Relaxed structures: P4/nmm HfSiS(001) on P63/mmc Co(0001)

5 cells of HfSiS(001) on 12 of Co(0001), with [110] along [11-20]; the film is strained by +3.1% and −0.8% in the plane and −0.6% along its normal. The learned potential PET-MAD placed the film on the substrate, for up to three pairs of terminations. DFT then relaxed up to 6 Å on each side of the interface, with the rest of the substrate held and the rest of the film rigid, and the same atoms of each slab alone.

The strained slab of P4/nmm HfSiS(001) alone (20 Hf, 20 S and 20 Si atoms), relaxed in r2SCAN+rVV10:
60
Lattice="4.9325 0 0 -2.4663 12.815 0 0 0 28" pbc="T T F"
S 2.465 0.665 6.923
S -0.001 3.228 6.923
S 2.465 5.791 6.923
S -0.001 8.354 6.923
S 2.465 10.917 6.923
Hf -0.001 0.665 7.903
Hf 2.465 3.228 7.903
Hf -0.001 5.791 7.903
Hf 2.465 8.354 7.903
Hf -0.001 10.917 7.903
Si 1.232 1.946 10.014
Si 3.698 1.946 10.024
Si 1.232 4.51 10.024
Si 3.698 4.509 10.014
Si -1.234 7.072 10.024
Si 1.232 7.072 10.014
Si -1.234 9.635 10.014
Si 1.232 9.636 10.024
Si -1.234 12.198 10.024
Si 1.232 12.198 10.014
Hf 2.465 0.665 12.163
Hf -0.001 3.228 12.163
Hf 2.465 5.791 12.163
Hf -0.001 8.354 12.163
Hf 2.465 10.917 12.163
S -0.001 0.664 13.041
S 2.465 3.227 13.041
S -0.001 5.79 13.041
S 2.465 8.353 13.041
S -0.001 10.916 13.041
S 2.466 0.664 14.959
S 0 3.227 14.959
S 2.466 5.79 14.959
S 0 8.353 14.959
S 2.466 10.916 14.959
Hf 0 0.663 15.838
Hf 2.466 3.226 15.838
Hf 0 5.789 15.838
Hf 2.466 8.352 15.838
Hf 0 10.915 15.838
Si 1.232 1.947 17.956
Si 3.699 1.946 17.957
Si 1.233 4.508 17.957
Si 3.698 4.51 17.956
Si -1.234 7.072 17.957
Si 1.232 7.073 17.956
Si -1.234 9.636 17.956
Si 1.233 9.634 17.957
Si -1.234 12.197 17.957
Si 1.232 12.199 17.956
Hf 2.465 0.665 20.068
Hf -0.001 3.228 20.068
Hf 2.465 5.791 20.068
Hf -0.001 8.354 20.068
Hf 2.465 10.917 20.068
S -0.002 0.665 21.032
S 2.464 3.228 21.032
S -0.002 5.791 21.032
S 2.464 8.354 21.032
S -0.002 10.917 21.032
